Relaxed structures from a DFT study of As substituting for Si at the Σ3 (112)[1-10] symmetric tilt grain boundary in fluorite CoSi2

They can include metastable forms and reference structures, such as a clean host or a free molecule. Learned potentials proposed many of the starting structures, and made any amorphous part.

A slab (AsCo66Si131), relaxed in r2SCAN with the first 27 atoms held:
198
Lattice="11.276 0 0 0 9.2068 0 0 0 36.63" pbc="T T F"
Si 0.942 2.056 15.955
Si 4.701 2.056 15.955
Si 8.459 2.056 15.955
Co 0.942 4.343 16.138
Co 4.701 4.343 16.138
Co 8.459 4.343 16.138
Si 0.942 6.712 16.061
Si 4.701 6.712 16.061
Si 8.459 6.712 16.061
Si 2.821 5.323 17.182
Si 6.58 5.323 17.182
Si 10.339 5.323 17.182
Co 2.821 7.716 17.198
Co 6.58 7.716 17.198
Co 10.339 7.716 17.198
Si 2.821 0.9 17.333
Si 6.58 0.9 17.333
Si 10.339 0.9 17.333
Si 0.942 2.677 18.299
Si 4.701 2.677 18.299
Si 8.459 2.677 18.299
Co 0.942 4.953 18.475
Co 4.701 4.953 18.475
Co 8.459 4.953 18.475
Si 0.942 7.269 18.515
Si 4.701 7.269 18.515
Si 8.459 7.269 18.515
Co 2.827 4.138 6.501
Co 10.349 4.138 6.502
Co 6.588 4.155 6.498
Si 6.586 6.388 6.549
Si 10.335 6.367 6.55
Si 2.836 6.367 6.55
As 0.945 0.41 7.264
Si 4.708 4.946 7.441
Si 8.466 4.947 7.441
Si 0.95 4.954 7.436
Co 0.947 7.271 7.366
Co 4.699 7.271 7.406
Co 8.473 7.272 7.406
Si 4.714 0.352 7.523
Si 8.451 0.354 7.523
Co 2.81 1.2 8.45
Co 10.357 1.201 8.448
Co 6.583 1.208 8.461
Si 2.827 8.095 8.481
Si 6.586 8.102 8.471
Si 10.345 8.095 8.481
Si 2.831 3.46 8.599
Si 6.581 3.456 8.593
Si 10.332 3.46 8.599
Si 0.944 6.548 9.545
Si 4.691 1.941 9.586
Si 8.475 1.941 9.586
Si 0.946 1.958 9.61
Co 0.945 4.26 9.634
Co 4.705 4.253 9.643
Co 8.46 4.254 9.643
Si 4.703 6.543 9.573
Si 8.462 6.543 9.573
Si 2.823 0.439 10.63
Si 6.582 0.439 10.634
Si 10.342 0.439 10.629
Co 2.817 7.332 10.63
Co 6.583 7.331 10.636
Co 10.35 7.332 10.63
Si 2.825 5.03 10.685
Si 6.583 5.027 10.689
Si 10.342 5.03 10.684
Si 0.945 8.097 11.728
Si 4.701 8.1 11.714
Si 8.466 8.1 11.713
Co 0.944 1.179 11.762
Co 4.701 1.181 11.763
Co 8.464 1.181 11.763
Si 0.942 3.478 11.788
Si 4.701 3.477 11.794
Si 8.458 3.477 11.793
Si 2.819 6.556 12.808
Si 6.579 6.555 12.811
Si 10.34 6.557 12.807
Si 2.823 1.946 12.857
Si 6.582 1.945 12.856
Si 10.341 1.946 12.858
Co 2.821 4.247 12.866
Co 6.581 4.246 12.87
Co 10.339 4.247 12.866
Si 0.942 0.433 13.911
Si 4.7 0.435 13.912
Si 8.459 0.435 13.912
Si 0.943 5.036 13.927
Si 4.701 5.037 13.927
Si 8.461 5.037 13.927
Co 0.942 7.327 13.893
Co 4.7 7.33 13.885
Co 8.46 7.33 13.885
Si 2.823 8.107 14.909
Si 6.581 8.107 14.908
Si 10.339 8.106 14.909
Si 2.821 3.575 15.027
Si 6.58 3.574 15.028
Si 10.338 3.575 15.027
Co 2.821 1.18 15.096
Co 6.58 1.181 15.096
Co 10.339 1.18 15.096
Co 2.821 1.87 19.336
Co 6.58 1.869 19.336
Co 10.339 1.869 19.336
Si 2.821 8.741 19.431
Si 6.58 8.741 19.431
Si 10.339 8.741 19.431
Si 2.821 4.193 19.542
Si 6.58 4.193 19.542
Si 10.338 4.193 19.542
Si 0.942 1.147 20.528
Si 4.7 1.147 20.529
Si 8.46 1.147 20.529
Si 0.942 5.734 20.593
Si 4.701 5.734 20.593
Si 8.459 5.734 20.593
Co 0.942 8.07 20.587
Co 4.7 8.07 20.587
Co 8.459 8.07 20.587
Si 2.822 2.645 21.592
Si 6.581 2.645 21.592
Si 10.339 2.645 21.592
Co 2.821 4.964 21.675
Co 6.579 4.964 21.676
Co 10.338 4.964 21.675
Si 2.821 7.27 21.682
Si 6.579 7.269 21.682
Si 10.338 7.27 21.682
Co 0.942 1.9 22.687
Co 4.701 1.901 22.688
Co 8.46 1.901 22.688
Si 0.941 4.194 22.745
Si 4.699 4.194 22.745
Si 8.458 4.194 22.745
Si 0.942 8.809 22.757
Si 4.701 8.809 22.757
Si 8.46 8.809 22.757
Si 2.82 1.143 23.8
Si 6.579 1.143 23.8
Si 10.337 1.143 23.8
Si 2.823 5.733 23.842
Si 6.582 5.734 23.842
Si 10.341 5.733 23.842
Co 2.821 8.044 23.847
Co 6.58 8.044 23.846
Co 10.338 8.044 23.846
Si 0.944 2.656 24.878
Si 4.702 2.656 24.879
Si 8.461 2.656 24.879
Co 0.944 4.951 24.911
Co 4.703 4.951 24.911
Co 8.462 4.951 24.911
Si 0.941 7.253 24.914
Si 4.7 7.253 24.913
Si 8.459 7.253 24.913
Co 2.823 1.887 25.983
Co 6.581 1.887 25.983
Co 10.34 1.887 25.983
Si 2.823 4.197 26.007
Si 6.582 4.197 26.007
Si 10.34 4.197 26.007
Si 2.821 8.79 26.012
Si 6.58 8.79 26.012
Si 10.339 8.79 26.012
Si 0.943 1.138 27.056
Si 4.701 1.137 27.056
Si 8.46 1.137 27.056
Si 0.946 5.714 27.059
Si 4.704 5.714 27.059
Si 8.463 5.714 27.058
Co 0.94 8.015 27.1
Co 4.699 8.015 27.1
Co 8.457 8.016 27.099
Si 2.825 2.679 28.142
Si 6.584 2.679 28.142
Si 10.342 2.679 28.142
Co 2.825 4.986 28.184
Co 6.584 4.986 28.184
Co 10.342 4.986 28.184
Si 2.819 7.227 28.189
Si 6.578 7.227 28.189
Si 10.335 7.227 28.189
Si 0.945 4.137 29.14
Si 4.704 4.137 29.14
Si 8.463 4.136 29.14
Si 0.949 8.85 29.146
Si 4.708 8.85 29.146
Si 8.466 8.849 29.146
Co 0.947 1.87 29.247
Co 4.705 1.87 29.247
Co 8.464 1.869 29.247
Si 2.827 1.105 30.136
Si 6.585 1.105 30.136
Si 10.344 1.105 30.136

A slab (AsCo66Si131), relaxed in r2SCAN with the first 27 atoms held:
198
Lattice="11.276 0 0 0 9.2068 0 0 0 36.63" pbc="T T F"
Si 0.942 2.056 15.955
Si 4.701 2.056 15.955
Si 8.459 2.056 15.955
Co 0.942 4.343 16.138
Co 4.701 4.343 16.138
Co 8.459 4.343 16.138
Si 0.942 6.712 16.061
Si 4.701 6.712 16.061
Si 8.459 6.712 16.061
Si 2.821 5.323 17.182
Si 6.58 5.323 17.182
Si 10.339 5.323 17.182
Co 2.821 7.716 17.198
Co 6.58 7.716 17.198
Co 10.339 7.716 17.198
Si 2.821 0.9 17.333
Si 6.58 0.9 17.333
Si 10.339 0.9 17.333
Si 0.942 2.677 18.299
Si 4.701 2.677 18.299
Si 8.459 2.677 18.299
Co 0.942 4.953 18.475
Co 4.701 4.953 18.475
Co 8.459 4.953 18.475
Si 0.942 7.269 18.515
Si 4.701 7.269 18.515
Si 8.459 7.269 18.515
Co 2.831 4.14 6.496
Co 6.59 4.14 6.497
Co 10.348 4.14 6.497
Si 2.828 6.375 6.549
Si 6.587 6.376 6.549
Si 10.345 6.375 6.549
Si 0.951 4.948 7.436
Si 4.709 4.948 7.436
Si 8.468 4.948 7.436
Co 0.949 7.261 7.412
Co 4.707 7.261 7.412
Co 8.466 7.261 7.412
Si 0.946 0.347 7.506
Si 4.704 0.347 7.506
Si 8.463 0.347 7.506
Co 2.826 1.195 8.454
Co 6.585 1.195 8.454
Co 10.343 1.195 8.454
Si 2.828 8.095 8.473
Si 6.587 8.095 8.473
Si 10.346 8.095 8.473
Si 2.823 3.446 8.588
Si 6.582 3.445 8.588
Si 10.34 3.446 8.588
Si 0.947 1.936 9.59
Si 4.705 1.936 9.59
Si 8.464 1.936 9.59
Co 0.946 4.244 9.637
Co 4.704 4.244 9.637
Co 8.463 4.244 9.637
Si 0.945 6.536 9.575
Si 4.704 6.536 9.575
Si 8.462 6.536 9.575
Si 2.824 0.433 10.634
Si 6.583 0.433 10.634
Si 10.341 0.433 10.634
Co 2.825 7.327 10.638
Co 6.584 7.327 10.638
Co 10.342 7.327 10.638
Si 2.826 5.024 10.681
Si 6.584 5.024 10.681
Si 10.343 5.024 10.681
Si 0.946 8.099 11.716
Si 4.704 8.099 11.716
Si 8.463 8.099 11.716
Co 0.945 1.18 11.765
Co 4.704 1.18 11.765
Co 8.462 1.18 11.765
Si 0.942 3.475 11.793
Si 4.7 3.475 11.793
Si 8.459 3.475 11.793
Si 2.821 6.552 12.812
Si 6.579 6.552 12.812
Si 10.338 6.552 12.812
Si 2.824 1.944 12.858
Si 6.582 1.944 12.858
Si 10.341 1.944 12.858
Co 2.822 4.245 12.864
Co 6.581 4.245 12.864
Co 10.339 4.245 12.864
Si 0.942 0.433 13.914
Si 4.7 0.433 13.914
Si 8.459 0.433 13.914
Si 0.943 5.035 13.927
Si 4.702 5.035 13.927
Si 8.46 5.035 13.927
Co 0.942 7.329 13.887
Co 4.701 7.329 13.887
Co 8.459 7.329 13.887
Si 2.822 8.108 14.909
Si 6.581 8.108 14.909
Si 10.339 8.108 14.909
Si 2.821 3.575 15.026
Si 6.58 3.574 15.026
Si 10.338 3.575 15.026
Co 2.821 1.181 15.096
Co 6.58 1.181 15.096
Co 10.339 1.181 15.096
Co 2.822 1.87 19.335
Co 6.58 1.869 19.337
Co 10.338 1.87 19.335
Si 2.821 8.742 19.431
Si 6.58 8.741 19.43
Si 10.338 8.742 19.431
Si 2.821 4.194 19.543
Si 6.58 4.193 19.544
Si 10.338 4.194 19.543
Si 0.942 1.148 20.527
Si 4.7 1.148 20.53
Si 8.46 1.148 20.53
Si 0.942 5.733 20.594
Si 4.7 5.734 20.594
Si 8.46 5.733 20.594
Co 0.942 8.069 20.585
Co 4.7 8.07 20.586
Co 8.459 8.07 20.586
Si 2.821 2.646 21.592
Si 6.581 2.644 21.594
Si 10.34 2.645 21.591
Co 2.819 4.964 21.678
Co 6.579 4.963 21.678
Co 10.34 4.964 21.678
Si 2.821 7.269 21.681
Si 6.58 7.268 21.68
Si 10.338 7.269 21.681
Co 0.942 1.899 22.683
Co 4.698 1.902 22.69
Co 8.462 1.902 22.69
Si 4.699 4.194 22.748
Si 8.459 4.195 22.748
Si 0.941 4.194 22.755
Si 0.943 8.81 22.754
Si 4.7 8.811 22.756
Si 8.461 8.811 22.755
Si 2.818 1.146 23.804
Si 6.579 1.144 23.799
Si 10.34 1.147 23.804
Si 2.821 5.732 23.844
Si 6.582 5.732 23.845
Si 10.343 5.733 23.844
Co 2.821 8.044 23.846
Co 6.58 8.044 23.842
Co 10.339 8.044 23.846
Si 0.944 2.653 24.869
Si 4.701 2.657 24.881
Si 8.463 2.657 24.881
Co 0.944 4.95 24.925
Co 4.7 4.952 24.914
Co 8.465 4.952 24.915
Si 0.942 7.254 24.911
Si 4.701 7.253 24.911
Si 8.458 7.252 24.911
Co 2.819 1.893 25.992
Co 6.582 1.888 25.983
Co 10.345 1.893 25.992
Si 2.825 4.201 26.016
Si 6.582 4.199 26.003
Si 10.339 4.202 26.017
Si 2.823 8.797 26.007
Si 6.581 8.79 26.003
Si 10.338 8.797 26.007
Si 0.943 1.142 27.067
Si 4.702 1.14 27.055
Si 8.46 1.14 27.055
Si 0.946 5.727 27.051
Si 4.692 5.712 27.065
Si 8.476 5.712 27.065
Co 0.94 8.025 27.095
Co 4.702 8.021 27.095
Co 8.457 8.021 27.094
Si 2.826 2.669 28.142
Si 6.584 2.677 28.139
Si 10.342 2.669 28.142
Co 2.817 4.984 28.201
Co 6.584 4.988 28.176
Co 10.352 4.984 28.202
Si 2.827 7.236 28.156
Si 6.579 7.227 28.179
Si 10.33 7.236 28.158
Si 4.72 4.138 29.124
Si 8.448 4.138 29.125
Si 4.727 8.847 29.148
Si 8.449 8.847 29.148
Co 4.699 1.876 29.249
Co 8.471 1.876 29.249
Si 0.951 8.838 29.151
Co 0.947 1.862 29.273
As 0.946 4.196 29.358
Si 2.837 1.037 30.117
Si 10.335 1.038 30.118
Si 6.586 1.122 30.15

A slab (AsCo66Si131), relaxed in r2SCAN with the first 27 atoms held:
198
Lattice="11.276 0 0 0 9.2068 0 0 0 36.63" pbc="T T F"
Si 0.942 2.056 15.955
Si 4.701 2.056 15.955
Si 8.459 2.056 15.955
Co 0.942 4.343 16.138
Co 4.701 4.343 16.138
Co 8.459 4.343 16.138
Si 0.942 6.712 16.061
Si 4.701 6.712 16.061
Si 8.459 6.712 16.061
Si 2.821 5.323 17.182
Si 6.58 5.323 17.182
Si 10.339 5.323 17.182
Co 2.821 7.716 17.198
Co 6.58 7.716 17.198
Co 10.339 7.716 17.198
Si 2.821 0.9 17.333
Si 6.58 0.9 17.333
Si 10.339 0.9 17.333
Si 0.942 2.677 18.299
Si 4.701 2.677 18.299
Si 8.459 2.677 18.299
Co 0.942 4.953 18.475
Co 4.701 4.953 18.475
Co 8.459 4.953 18.475
Si 0.942 7.269 18.515
Si 4.701 7.269 18.515
Si 8.459 7.269 18.515
As 2.823 7.454 5.853
Co 6.616 4.211 6.474
Co 10.309 4.209 6.475
Si 6.606 6.431 6.524
Si 10.316 6.431 6.523
Co 2.823 5.353 6.645
Co 1.045 7.243 7.3
Co 4.602 7.244 7.3
Co 8.461 7.295 7.418
Si 0.962 0.36 7.534
Si 4.683 0.362 7.534
Si 8.459 0.359 7.522
Si 0.853 4.953 7.513
Si 4.794 4.954 7.513
Si 8.462 4.972 7.482
Co 6.571 1.184 8.446
Co 10.351 1.183 8.446
Si 2.821 3.537 8.415
Si 6.531 8.081 8.437
Si 10.391 8.08 8.437
Co 2.822 1.226 8.489
Si 2.824 8.133 8.519
Si 6.595 3.44 8.569
Si 10.322 3.439 8.57
Si 0.945 6.55 9.548
Si 4.699 6.552 9.548
Si 8.461 1.935 9.589
Si 0.95 1.968 9.604
Si 4.697 1.968 9.603
Co 8.46 4.247 9.642
Co 0.932 4.253 9.635
Co 4.712 4.254 9.636
Si 8.459 6.547 9.577
Si 6.579 0.438 10.632
Si 10.343 0.437 10.631
Co 2.822 7.322 10.625
Co 6.567 7.332 10.614
Co 10.353 7.331 10.614
Si 2.822 0.448 10.661
Si 2.823 4.999 10.682
Si 6.584 5.021 10.689
Si 10.338 5.021 10.688
Si 0.946 8.1 11.717
Si 4.699 8.1 11.717
Si 8.46 8.095 11.7
Co 0.941 1.182 11.77
Co 4.704 1.183 11.769
Co 8.461 1.179 11.762
Si 0.946 3.483 11.789
Si 4.696 3.483 11.788
Si 8.459 3.477 11.795
Si 2.821 6.55 12.803
Si 6.578 6.558 12.8
Si 10.338 6.558 12.8
Si 2.822 1.949 12.867
Si 6.583 1.949 12.861
Si 10.338 1.949 12.862
Co 2.821 4.245 12.873
Co 6.581 4.25 12.868
Co 10.338 4.25 12.868
Si 0.94 0.434 13.916
Si 4.702 0.434 13.916
Si 8.459 0.433 13.91
Si 0.943 5.036 13.928
Si 4.7 5.037 13.928
Si 8.46 5.038 13.927
Co 0.942 7.33 13.884
Co 4.699 7.33 13.884
Co 8.459 7.33 13.879
Si 2.821 8.106 14.907
Si 6.582 8.106 14.905
Si 10.338 8.106 14.906
Si 2.821 3.576 15.028
Si 6.579 3.575 15.027
Si 10.339 3.575 15.027
Co 2.821 1.178 15.098
Co 6.581 1.18 15.098
Co 10.338 1.18 15.098
Co 2.821 1.868 19.336
Co 6.58 1.868 19.336
Co 10.339 1.869 19.336
Si 2.821 8.74 19.431
Si 6.58 8.741 19.431
Si 10.339 8.741 19.431
Si 2.821 4.192 19.541
Si 6.58 4.192 19.542
Si 10.338 4.192 19.542
Si 0.942 1.147 20.529
Si 4.7 1.147 20.529
Si 8.459 1.147 20.528
Si 0.942 5.733 20.593
Si 4.701 5.733 20.593
Si 8.459 5.733 20.593
Co 0.942 8.069 20.587
Co 4.701 8.069 20.587
Co 8.459 8.069 20.587
Si 2.822 2.644 21.592
Si 6.581 2.645 21.592
Si 10.339 2.645 21.592
Co 2.821 4.963 21.675
Co 6.579 4.963 21.675
Co 10.338 4.963 21.675
Si 2.821 7.269 21.681
Si 6.58 7.269 21.681
Si 10.338 7.269 21.681
Co 0.942 1.9 22.688
Co 4.701 1.9 22.688
Co 8.46 1.9 22.688
Si 0.941 4.193 22.744
Si 4.699 4.193 22.745
Si 8.458 4.193 22.744
Si 0.943 8.809 22.757
Si 4.701 8.809 22.756
Si 8.46 8.809 22.756
Si 2.82 1.142 23.799
Si 6.579 1.142 23.799
Si 10.338 1.142 23.799
Si 2.823 5.732 23.841
Si 6.582 5.733 23.842
Si 10.341 5.733 23.842
Co 2.821 8.043 23.847
Co 6.58 8.043 23.846
Co 10.338 8.043 23.846
Si 0.944 2.655 24.879
Si 4.702 2.655 24.879
Si 8.461 2.655 24.879
Co 0.944 4.95 24.911
Co 4.703 4.95 24.911
Co 8.462 4.95 24.911
Si 0.941 7.252 24.913
Si 4.7 7.252 24.913
Si 8.459 7.252 24.913
Co 2.823 1.886 25.983
Co 6.581 1.886 25.983
Co 10.34 1.886 25.983
Si 2.823 4.196 26.006
Si 6.582 4.196 26.006
Si 10.34 4.196 26.006
Si 2.821 8.789 26.012
Si 6.58 8.79 26.012
Si 10.339 8.79 26.012
Si 0.943 1.137 27.055
Si 4.701 1.137 27.055
Si 8.46 1.136 27.055
Si 0.946 5.713 27.058
Si 4.704 5.713 27.058
Si 8.463 5.713 27.058
Co 0.94 8.014 27.099
Co 4.699 8.014 27.099
Co 8.457 8.014 27.098
Si 2.825 2.678 28.141
Si 6.584 2.678 28.141
Si 10.342 2.678 28.141
Co 2.825 4.984 28.183
Co 6.584 4.985 28.183
Co 10.342 4.985 28.183
Si 2.819 7.226 28.188
Si 6.578 7.226 28.188
Si 10.336 7.226 28.188
Si 0.945 4.136 29.139
Si 4.704 4.136 29.139
Si 8.463 4.135 29.139
Si 0.949 8.849 29.145
Si 4.708 8.849 29.145
Si 8.466 8.848 29.145
Co 0.947 1.869 29.246
Co 4.705 1.869 29.246
Co 8.464 1.868 29.246
Si 2.827 1.103 30.135
Si 6.585 1.103 30.135
Si 10.344 1.103 30.135
